Relaxed point defects in ZnAlON (Pmc21)

Each is one defect in a periodic cell, named by the atoms that it adds and removes. Nearby atoms may have rearranged, and its site needn't be the most stable one. Unless it was free, the lattice is the bulk crystal's, which may come from another functional.

Al in place of one N atom (Al17N15O16Zn16, charge +5, atomic moments summing to 0.4 μB), loosely relaxed in r2SCAN:
64
Lattice="-6.2911 5.5144 5.0848 -6.2911 5.5144 -5.0848 -6.2911 -5.5144 5.0848" pbc="T T T"
Zn -6.291 4.395 -2.496
O -7.88 1.994 -0.767
O -4.702 1.994 -0.767
O -10.961 7.428 -0.763
O -11.136 2.082 -0.691
N -6.291 4.507 -0.574
N -9.308 4.583 -0.635
Al -10.83 3.881 -0.167
Al -7.851 3.657 -0.066
Al -4.731 3.657 -0.066
Zn -9.392 0.818 0.007
Zn -3.189 0.819 0.007
Zn -6.291 0.868 0.044
Zn -12.582 6.36 0.011
Al -10.982 9.089 -0.046
Zn -9.393 6.396 0.07
Al -12.581 2.565 0.588
O -13.937 3.339 1.609
O -11.225 3.339 1.609
O -7.916 3.492 1.75
O -4.667 3.492 1.75
O -7.851 -1.949 1.8
O -4.731 -1.949 1.8
O -14.153 9.017 1.767
O -11.011 9.018 1.767
N -9.424 1.029 1.94
N -3.157 1.03 1.94
N -6.291 1.035 1.997
N -12.582 6.576 1.952
N -9.405 6.594 2.01
Zn -6.291 4.471 2.393
Zn -9.489 -0.838 2.489
Zn -3.092 -0.837 2.489
Al -7.848 1.813 2.504
Al -4.734 1.813 2.504
Al -14.158 7.338 2.508
Al -11.006 7.339 2.508
Zn -6.291 -0.819 2.569
Al -14.415 1.961 2.644
Al -10.748 1.96 2.643
Zn -9.24 4.791 2.639
Zn -12.582 4.799 2.654
O -7.913 1.914 4.321
O -7.736 -3.432 4.395
N -9.565 -0.932 4.45
O -14.093 2.017 4.362
O -11.071 2.017 4.36
N -6.291 4.243 4.443
N -15.731 4.44 4.517
N -9.433 4.44 4.518
N -12.582 4.51 4.538
N -6.291 -1.137 4.582
Al -8.042 -1.633 4.918
Al -7.89 3.575 5.039
Al -14.132 3.717 5.072
Al -11.032 3.717 5.071
Zn -12.582 0.82 5.183
Zn -9.48 0.882 5.154
N -9.468 1.079 7.095
N -12.582 0.999 7.212
Al -14.155 1.92 7.573
Al -11.009 1.92 7.573
Zn -9.633 -0.724 7.723
Zn -12.582 0.552 9.344

Al in place of one N atom (Al17N15O16Zn16, charge -1, atomic moments summing to 0.5 μB), loosely relaxed in r2SCAN:
64
Lattice="-6.2911 5.5144 5.0848 -6.2911 5.5144 -5.0848 -6.2911 -5.5144 5.0848" pbc="T T T"
Zn -9.305 4.728 -2.546
Zn -6.287 4.332 -2.346
O -10.918 2.078 -0.94
O -7.896 1.949 -0.779
O -4.684 1.949 -0.779
O -11.007 7.463 -0.755
N -9.417 4.46 -0.604
N -6.29 4.343 -0.379
Al -10.998 3.667 -0.08
Al -11.041 9.163 -0.072
Zn -6.291 0.87 -0.001
Al -7.912 3.601 -0.024
Al -4.668 3.601 -0.024
Zn -12.581 6.337 0.049
Zn -9.46 6.31 0
Zn -9.585 0.874 0.059
Zn -2.998 0.873 0.057
Al -12.577 0.756 1.679
O -14.206 8.903 1.731
O -10.953 8.9 1.729
O -7.876 -1.899 1.768
O -4.704 -1.898 1.767
O -7.922 3.499 1.777
O -4.656 3.499 1.776
O -14.248 3.645 1.762
O -10.914 3.646 1.761
N -9.414 6.534 1.93
N -9.386 1.098 2.003
N -6.288 1.055 1.961
N -3.19 1.097 2.002
N -12.581 6.525 2.007
Zn -6.289 4.67 2.319
Zn -9.567 -0.787 2.538
Al -7.821 1.859 2.523
Al -4.756 1.859 2.522
Zn -12.582 4.632 2.545
Al -14.186 7.281 2.492
Al -10.975 7.279 2.492
Zn -6.29 -0.811 2.576
Al -14.311 2.046 2.614
Al -10.846 2.048 2.614
Zn -9.356 4.725 2.597
O -7.95 -3.439 4.147
N -6.291 4.291 4.247
O -7.863 1.948 4.331
O -14.272 2.094 4.416
O -10.89 2.094 4.416
Zn -6.287 -4.718 4.525
N -9.454 -1.056 4.48
N -6.29 -1.044 4.528
N -15.773 4.519 4.543
N -12.581 4.494 4.516
N -9.39 4.518 4.543
Zn -12.581 0.837 4.878
Al -7.872 -1.848 5.005
Al -7.83 3.648 5.014
Zn -9.41 0.794 5.083
Al -14.182 3.773 5.068
Al -10.981 3.773 5.067
N -9.456 1.022 7.013
N -12.58 1.105 6.969
Al -14.178 1.912 7.447
Al -10.983 1.913 7.445
Zn -9.512 -0.787 7.681

Al in place of one Zn atom (Al41N40O40Zn39, charge +1), relaxed in r2SCAN:
160
Lattice="12.5821 0 0 6.2911 5.5144 -10.1696 6.2911 11.0289 5.0848" pbc="T T T"
N 18.871 6.578 -8.381
O 11.004 9.034 -8.421
O 14.155 9.033 -8.421
O 17.303 9.037 -8.424
O 20.437 9.038 -8.425
N 9.431 6.563 -8.217
N 12.579 6.564 -8.211
N 15.728 6.563 -8.216
Zn 6.289 4.698 -7.66
Al 7.859 7.368 -7.718
Al 11.008 7.367 -7.69
Al 14.151 7.367 -7.689
Al 17.3 7.367 -7.718
Zn 9.441 4.679 -7.624
Zn 12.576 4.681 -7.628
Zn 15.714 4.678 -7.625
Zn 9.44 10.202 -7.63
Zn 12.579 10.197 -7.632
Zn 15.717 10.201 -7.629
Zn 18.87 10.214 -7.623
O 7.838 7.504 -5.907
O 11.002 7.508 -5.875
O 14.155 7.507 -5.874
O 17.321 7.502 -5.907
O 17.294 13.017 -5.881
O 20.449 13.017 -5.881
O 11.038 13.063 -5.88
O 14.125 13.063 -5.88
N 6.291 4.487 -5.707
N 9.438 4.466 -5.669
N 12.581 4.464 -5.668
N 15.724 4.465 -5.67
N 9.436 9.98 -5.676
N 12.581 9.98 -5.675
N 15.726 9.979 -5.675
N 18.872 9.982 -5.676
Al 4.723 3.673 -5.165
Al 7.859 3.672 -5.164
Al 7.861 9.18 -5.16
Al 11.008 9.182 -5.15
Al 17.302 9.179 -5.16
Al 14.15 14.724 -5.153
Al 17.299 14.684 -5.156
Al 20.442 14.683 -5.155
Al 23.594 14.724 -5.152
Al 11.01 3.663 -5.15
Al 14.152 3.663 -5.15
Zn 6.29 6.347 -5.072
Zn 9.428 6.348 -5.093
Zn 12.576 6.345 -5.089
Zn 15.726 6.346 -5.093
Al 14.154 9.181 -5.15
Zn 9.443 11.862 -5.092
Zn 12.58 11.855 -5.087
Zn 15.718 11.861 -5.092
Zn 18.871 11.857 -5.086
O 4.729 3.525 -3.344
O 7.858 3.524 -3.344
O 11.016 3.513 -3.322
O 14.152 3.513 -3.322
O 7.868 9.035 -3.34
O 11.009 9.04 -3.332
O 14.159 9.04 -3.331
O 17.302 9.035 -3.339
O 11.015 14.564 -3.341
O 14.144 14.564 -3.341
O 17.295 14.553 -3.335
O 20.444 14.553 -3.334
N 6.295 6.567 -3.124
N 9.438 6.564 -3.134
N 12.585 6.569 -3.131
N 15.733 6.563 -3.134
N 9.44 12.084 -3.134
N 12.582 12.083 -3.132
N 15.723 12.083 -3.134
N 18.872 12.08 -3.128
Al 11.018 1.842 -2.625
Al 14.147 1.842 -2.625
Al 4.723 1.855 -2.617
Al 7.861 1.854 -2.617
Zn 9.436 4.687 -2.559
Zn 12.587 4.696 -2.553
Zn 15.739 4.685 -2.559
Al 7.869 7.368 -2.608
Al 11.011 7.368 -2.614
Al 14.16 7.367 -2.614
Al 17.303 7.367 -2.608
Al 11.011 12.884 -2.614
Al 14.152 12.884 -2.614
Al 17.298 12.878 -2.612
Al 20.447 12.878 -2.612
Zn 6.297 4.689 -2.544
Zn 9.439 10.205 -2.544
Zn 12.584 10.203 -2.545
Zn 15.732 10.204 -2.544
Zn 18.877 10.198 -2.549
O 4.714 1.984 -0.792
O 7.868 1.983 -0.791
O 7.874 7.502 -0.786
O 11.007 7.504 -0.792
O 14.165 7.504 -0.793
O 17.299 7.501 -0.786
O 11.011 13.027 -0.793
O 14.152 13.027 -0.793
O 17.299 13.02 -0.788
O 20.446 13.019 -0.787
O 11.154 1.917 -0.742
O 14.008 1.917 -0.742
N 9.448 4.427 -0.603
N 15.717 4.427 -0.603
N 6.292 4.458 -0.587
N 12.582 4.466 -0.594
N 9.437 9.985 -0.582
N 12.584 9.976 -0.588
N 15.73 9.985 -0.582
N 18.875 9.973 -0.589
Al 12.581 0.916 -0.074
Al 4.72 3.658 -0.068
Al 7.863 3.657 -0.068
Al 11.022 3.672 -0.062
Al 14.142 3.672 -0.062
Al 7.867 9.178 -0.07
Al 11.01 9.178 -0.071
Al 14.158 9.178 -0.07
Al 17.301 9.178 -0.069
Zn 3.215 0.805 0.013
Zn 6.289 0.818 0.003
Zn 9.364 0.801 0.015
Zn 6.299 6.344 -0.006
Zn 9.447 6.326 -0.012
Zn 15.729 6.325 -0.013
Zn 12.589 6.357 -0.012
Zn 9.441 11.865 -0.001
Zn 12.581 11.856 -0.01
Zn 15.725 11.865 -0.002
Zn 18.873 11.853 -0.021
O 7.854 9.044 1.76
O 11.007 9.036 1.751
O 14.156 9.036 1.751
O 17.31 9.044 1.76
N 9.429 6.562 1.948
N 12.581 6.567 1.947
N 15.734 6.563 1.947
N 6.291 6.56 1.951
N 9.432 12.087 1.972
N 12.583 12.079 1.953
N 15.733 12.084 1.972
N 18.873 12.067 1.953
Al 4.723 7.365 2.471
Al 7.858 7.365 2.472
Al 11.006 7.361 2.468
Al 14.157 7.361 2.468
Zn 9.448 10.197 2.526
Zn 12.582 10.198 2.535
Zn 15.716 10.195 2.529
Zn 18.873 10.183 2.516
N 9.436 9.981 4.489
N 12.58 9.973 4.495
N 15.725 9.979 4.49
N 6.29 10.138 4.54

N in place of one O atom (Al40N41O39Zn40, charge -1), relaxed in r2SCAN:
160
Lattice="12.5821 0 0 6.2911 5.5144 -10.1696 6.2911 11.0289 5.0848" pbc="T T T"
O 11.005 9.041 -8.42
O 14.152 9.039 -8.415
O 17.301 9.04 -8.419
O 20.445 9.039 -8.436
N 9.443 6.565 -8.251
N 18.865 6.566 -8.251
N 12.582 6.571 -8.218
N 15.725 6.571 -8.218
Al 7.864 7.357 -7.656
Al 11 7.365 -7.693
Al 14.153 7.366 -7.692
Al 17.307 7.365 -7.692
Zn 6.293 4.715 -7.605
Zn 9.431 4.714 -7.606
Zn 12.57 4.697 -7.63
Zn 15.728 4.696 -7.629
Zn 9.415 10.187 -7.616
Zn 12.572 10.197 -7.632
Zn 15.731 10.197 -7.633
Zn 18.891 10.186 -7.617
O 11.045 7.521 -5.884
O 14.156 7.512 -5.875
O 17.265 7.52 -5.883
O 11.009 13.031 -5.878
O 14.152 13.023 -5.88
O 17.295 13.031 -5.879
O 20.442 13.035 -5.875
N 7.866 7.463 -5.834
N 6.284 4.458 -5.658
N 9.444 4.457 -5.658
N 12.583 4.469 -5.673
N 15.726 4.467 -5.673
N 9.441 10.01 -5.656
N 12.584 9.987 -5.671
N 15.725 9.987 -5.672
N 18.867 10.009 -5.656
Al 4.719 3.672 -5.151
Al 7.864 3.672 -5.153
Al 11.009 3.671 -5.15
Al 14.154 3.672 -5.155
Al 7.864 9.15 -5.156
Al 11.004 9.182 -5.158
Al 14.155 9.183 -5.154
Al 17.305 9.181 -5.158
Al 14.153 14.697 -5.154
Al 17.294 14.7 -5.154
Al 20.443 14.703 -5.152
Al 23.593 14.701 -5.153
Zn 6.4 6.389 -5.099
Zn 9.331 6.386 -5.098
Zn 12.563 6.355 -5.094
Zn 15.747 6.352 -5.093
Zn 9.432 11.868 -5.08
Zn 12.576 11.861 -5.09
Zn 15.726 11.86 -5.091
Zn 18.868 11.867 -5.081
O 4.715 3.519 -3.332
O 7.867 3.517 -3.33
O 11.018 3.519 -3.331
O 14.157 3.522 -3.338
O 11.013 9.036 -3.331
O 14.156 9.04 -3.331
O 17.298 9.036 -3.331
O 7.864 9.06 -3.3
O 11.009 14.559 -3.335
O 14.153 14.557 -3.337
O 17.296 14.558 -3.336
O 20.442 14.561 -3.333
N 6.284 6.555 -3.1
N 9.451 6.555 -3.1
N 12.59 6.565 -3.131
N 15.727 6.564 -3.131
N 9.435 12.091 -3.119
N 12.58 12.085 -3.129
N 15.727 12.084 -3.129
N 18.872 12.091 -3.12
Al 11.01 1.85 -2.615
Al 4.717 1.85 -2.615
Al 7.863 1.85 -2.611
Al 14.155 1.851 -2.619
Al 7.867 7.364 -2.624
Al 11.014 7.36 -2.61
Al 14.159 7.365 -2.613
Al 17.303 7.36 -2.611
Zn 9.432 10.2 -2.553
Zn 18.878 10.2 -2.553
Al 11.009 12.89 -2.61
Al 14.154 12.889 -2.614
Al 17.298 12.889 -2.61
Al 20.444 12.89 -2.608
Zn 6.297 4.687 -2.547
Zn 9.445 4.687 -2.546
Zn 12.588 4.689 -2.548
Zn 15.735 4.688 -2.549
Zn 12.58 10.202 -2.55
Zn 15.733 10.201 -2.548
O 1.572 1.995 -0.807
O 4.72 1.996 -0.801
O 7.862 1.991 -0.793
O 11.006 1.995 -0.8
O 7.868 7.51 -0.788
O 11.025 7.511 -0.785
O 14.16 7.51 -0.791
O 17.294 7.512 -0.785
O 11.005 13.023 -0.79
O 14.154 13.02 -0.794
O 17.302 13.022 -0.79
O 20.444 13.027 -0.788
N 6.293 4.461 -0.582
N 9.436 4.46 -0.582
N 12.581 4.464 -0.592
N 15.729 4.465 -0.593
N 9.44 9.981 -0.586
N 12.585 9.986 -0.588
N 15.727 9.985 -0.587
N 18.872 9.981 -0.586
Al 4.718 3.665 -0.068
Al 7.864 3.663 -0.065
Al 11.01 3.664 -0.067
Al 14.155 3.662 -0.072
Al 7.865 9.178 -0.075
Al 11.013 9.182 -0.071
Al 14.156 9.182 -0.071
Al 17.299 9.182 -0.071
Zn 3.141 0.828 -0.015
Zn 6.284 0.837 -0.001
Zn 9.439 0.836 -0.001
Zn 12.584 0.829 -0.014
Zn 6.298 6.348 -0.015
Zn 9.442 6.347 -0.015
Zn 12.592 6.341 0.002
Zn 15.733 6.341 0.002
Zn 9.437 11.862 -0.013
Zn 12.582 11.868 -0.01
Zn 15.726 11.868 -0.01
Zn 18.87 11.862 -0.013
O 7.864 9.035 1.746
O 11.013 9.036 1.749
O 17.296 9.037 1.749
O 14.154 9.039 1.75
N 9.436 12.079 1.947
N 18.873 12.079 1.947
N 6.288 6.565 1.951
N 9.438 6.565 1.951
N 12.584 6.561 1.958
N 15.724 6.562 1.958
N 12.582 12.078 1.952
N 15.727 12.078 1.952
Al 4.715 7.363 2.473
Al 7.863 7.362 2.469
Al 11.011 7.362 2.473
Al 14.154 7.365 2.477
Zn 9.436 10.198 2.528
Zn 12.58 10.2 2.539
Zn 15.727 10.2 2.539
Zn 18.876 10.199 2.529
N 6.291 9.976 4.483
N 9.432 9.976 4.482
N 12.577 9.985 4.497
N 15.726 9.985 4.498
